Relaxed surfaces of N10Ti5CaGa2Al2 (P3m1)

Miller indices refer to the conventional cell with roughly a = 3.1 Å, c = 25.6 Å. A slab's termination, or an adsorbate's site, needn't be the most stable one. Unless it was free, the lattice is the bulk crystal's, which may come from another functional.

A (0001) slab (4 Al, 2 Ca, 4 Ga, 20 N and 10 Ti atoms), relaxed in r2SCAN with the first 28 atoms held:
40
Lattice="3.0754 0 0 0 5.3268 0 0 0 40.4779" pbc="T T F"
N 0 1.776 12.016
N 1.538 4.439 12.016
Al 0 0 12.646
Al 1.538 2.663 12.646
N 0 0 14.512
N 1.538 2.663 14.512
Ga 0 1.776 15.239
Ga 1.538 4.439 15.239
N 0 1.776 17.171
N 1.538 4.439 17.171
Al 0 0 17.805
Al 1.538 2.663 17.805
N 0 0 19.666
N 1.538 2.663 19.666
Ti 0 1.776 20.658
Ti 1.538 4.439 20.658
N 1.538 0.888 21.916
N 0 3.551 21.916
Ti 0 0 23.134
Ti 1.538 2.663 23.134
N 0 1.776 24.325
N 1.538 4.439 24.325
Ti 1.538 0.888 25.502
Ti 0 3.551 25.502
N 0 0 26.711
N 1.538 2.663 26.711
Ti 0 1.776 27.928
Ti 1.538 4.439 27.928
Ca 1.538 0.96 7.804
N 0 0.041 9.265
N 1.538 2.638 9.338
Ga 1.538 4.402 10.02
Ga 0 1.824 10.121
N 1.538 0.88 29.14
N 0 3.57 29.101
Ti 1.538 2.643 30.343
Ti 0 0.074 30.466
N 0 1.83 31.355
N 1.538 4.403 31.479
Ca 0 3.505 32.923

A (0001) slab (2 Al, 1 Ca, 2 Ga, 10 N and 5 Ti atoms), relaxed in r2SCAN with the first 12 atoms held:
20
Lattice="3.0754 0 0 -1.5377 2.6634 0 0 0 38.6168" pbc="T T F"
N 0 1.776 12.168
Ti 1.538 0.888 13.345
N 0 0 14.555
Ti 0 1.776 15.772
N 1.538 0.888 16.955
Ti 0 0 18.16
N 0 1.776 19.313
Ca 1.538 0.888 20.812
N 0 0 22.595
Ga 0 1.776 23.387
N 0 1.776 25.318
Al 0 0 25.948
N 0 0 7.596
Ti 0 1.776 8.294
N 1.538 0.888 9.841
Ti 0 0 10.935
N 0 0 27.822
Ga 0 1.776 28.542
N 0 1.776 30.505
Al 0 0 31.162

A (01-13) slab (10 Al, 5 Ca, 10 Ga, 50 N and 25 Ti atoms), relaxed in r2SCAN with the first 47 atoms held:
100
Lattice="3.0754 0 0 -1.5377 26.6824 0 0 0 29.4489" pbc="T T F"
Ga 0 17.788 11.774
N 0 11.119 12.006
Ti 0 4.885 12.102
N 0 22.544 12.143
N 1.538 25.346 12.193
Ti 1.538 12.535 12.492
N 1.538 6.287 12.592
Al 0 20.763 12.701
Ga 1.538 23.503 12.772
N 0 13.901 12.994
N 0 1.576 13.14
Ti 0 7.676 13.087
Ca 1.538 15.597 13.392
N 1.538 9.095 13.572
Ti 1.538 2.788 13.69
N 0 17.564 13.705
N 1.538 20.428 13.737
Al 1.538 26.483 13.698
Ti 0 10.522 14.055
N 0 4.254 14.161
Ga 1.538 18.585 14.315
N 1.538 11.917 14.547
Ti 1.538 5.683 14.643
N 1.538 23.341 14.684
N 0 26.144 14.735
Ti 0 13.333 15.034
N 0 7.084 15.134
Al 1.538 21.56 15.243
Ga 0 24.3 15.313
N 1.538 14.698 15.535
Ti 1.538 8.473 15.628
N 1.538 2.374 15.682
Ca 0 16.394 15.934
N 0 9.893 16.113
Al 1.538 0.598 16.239
Ti 0 3.586 16.232
N 1.538 18.361 16.247
N 0 21.226 16.278
Ti 1.538 11.32 16.596
N 1.538 5.052 16.702
Ga 0 19.383 16.857
N 0 12.714 17.089
Ti 0 6.48 17.184
N 0 24.139 17.225
N 0 0.259 17.276
Ti 1.538 14.13 17.575
N 1.538 7.882 17.675
N 1.538 5.086 7.807
N 0 0.174 8.102
Ti 0 6.176 8.224
N 1.538 7.713 8.62
Ti 1.538 1.231 8.752
Al 1.538 25.23 8.804
N 0 2.715 9.191
Ti 0 8.978 9.217
Ti 1.538 4.099 9.465
N 1.538 10.402 9.522
N 1.538 21.759 9.499
N 0 24.585 9.596
N 0 5.538 10.093
Ti 0 11.753 10.142
Ga 0 22.659 10.082
Al 1.538 20.194 10.302
N 1.538 13.078 10.426
N 1.538 0.774 10.618
Ti 1.538 6.938 10.64
Ca 0 14.953 10.611
N 0 8.335 11.086
N 0 19.64 11.145
Ti 0 2.072 11.211
N 1.538 16.734 11.194
Al 0 25.702 11.204
N 1.538 3.481 11.625
Ti 1.538 9.733 11.586
Al 0 22.345 17.838
Ga 1.538 25.105 17.869
Ti 0 9.383 18.134
N 0 15.521 18.124
N 0 3.181 18.23
Ti 1.538 4.441 18.563
Ca 1.538 17.272 18.566
N 1.538 10.678 18.655
Al 0 1.417 18.864
N 0 19.16 18.86
N 1.538 22.015 18.873
Ti 0 12.135 18.99
N 0 5.841 19.236
Ti 1.538 7.121 19.466
Ga 1.538 20.166 19.469
N 1.538 13.486 19.613
N 1.538 1.035 19.793
N 1.538 24.908 19.912
Ti 0 14.918 19.98
Ga 0 25.975 20.219
Al 1.538 23.107 20.516
N 1.538 16.2 20.664
Ca 0 17.774 21.432
N 0 22.67 21.411
N 1.538 19.805 21.529
Ga 0 20.914 21.817

A (01-12) slab (8 Al, 4 Ca, 8 Ga, 40 N and 20 Ti atoms), relaxed in r2SCAN with the first 32 atoms held:
80
Lattice="3.0754 0 0 0 26.0092 0 0 0 25.7572" pbc="T T F"
Ti 0 1.678 10.868
N 1.538 12.806 11.261
N 1.538 21.491 11.258
N 0 7.967 11.366
N 1.538 3.092 11.479
Al 1.538 19.664 11.64
N 0 24.275 11.582
Ca 0 14.455 11.823
Ti 1.538 9.34 11.986
Ga 0 22.384 11.978
Ti 0 4.466 12.099
N 1.538 16.382 12.327
N 0 10.68 12.613
N 0 19.229 12.638
N 1.538 5.813 12.724
N 0 1.072 12.809
Ga 0 17.339 13.033
Ti 1.538 12.041 13.235
Al 0 25.259 13.19
Ti 0 7.147 13.352
Ti 1.538 2.224 13.475
N 0 13.351 13.868
N 0 22.036 13.865
N 1.538 8.513 13.973
N 0 3.637 14.086
Al 0 20.209 14.247
N 1.538 24.82 14.189
Ca 1.538 15 14.43
Ti 0 9.885 14.593
Ga 1.538 22.929 14.585
Ti 1.538 5.012 14.706
N 0 16.927 14.933
N 0 0.121 7.62
N 1.538 5 7.83
Al 0 24.45 8.182
Ti 0 6.025 8.332
Ti 1.538 10.987 8.316
Ti 1.538 1.118 8.36
N 0 12.167 8.555
N 0 20.909 8.58
N 1.538 7.537 8.857
Ca 1.538 14.022 8.942
N 1.538 23.73 8.913
N 0 2.534 8.982
Al 0 19.264 9.206
Ga 1.538 21.766 9.219
Ti 1.538 3.883 9.42
Ti 0 8.71 9.452
N 0 15.673 9.658
N 1.538 18.602 9.973
N 1.538 10.156 10.07
N 1.538 0.473 10.18
N 0 5.258 10.167
Ga 1.538 16.632 10.301
Al 1.538 24.688 10.624
Ti 0 11.536 10.74
Ti 1.538 6.635 10.828
N 1.538 11.261 15.225
N 0 6.355 15.293
N 1.538 19.78 15.254
N 1.538 1.631 15.425
Ga 1.538 17.87 15.637
Ti 0 2.848 15.882
Ti 1.538 7.778 15.91
Al 1.538 25.827 15.885
Ti 0 12.706 15.978
N 0 8.975 16.501
N 1.538 13.969 16.484
N 1.538 22.569 16.583
N 1.538 4.174 16.684
N 0 25.365 16.771
Ti 0 5.426 17.024
Ti 1.538 10.503 17.046
Al 1.538 20.721 16.989
Ga 0 23.587 17.009
Ca 0 15.45 17.393
N 0 11.52 17.56
N 1.538 17.382 17.682
N 0 20.237 17.852
Ga 0 18.455 18.067
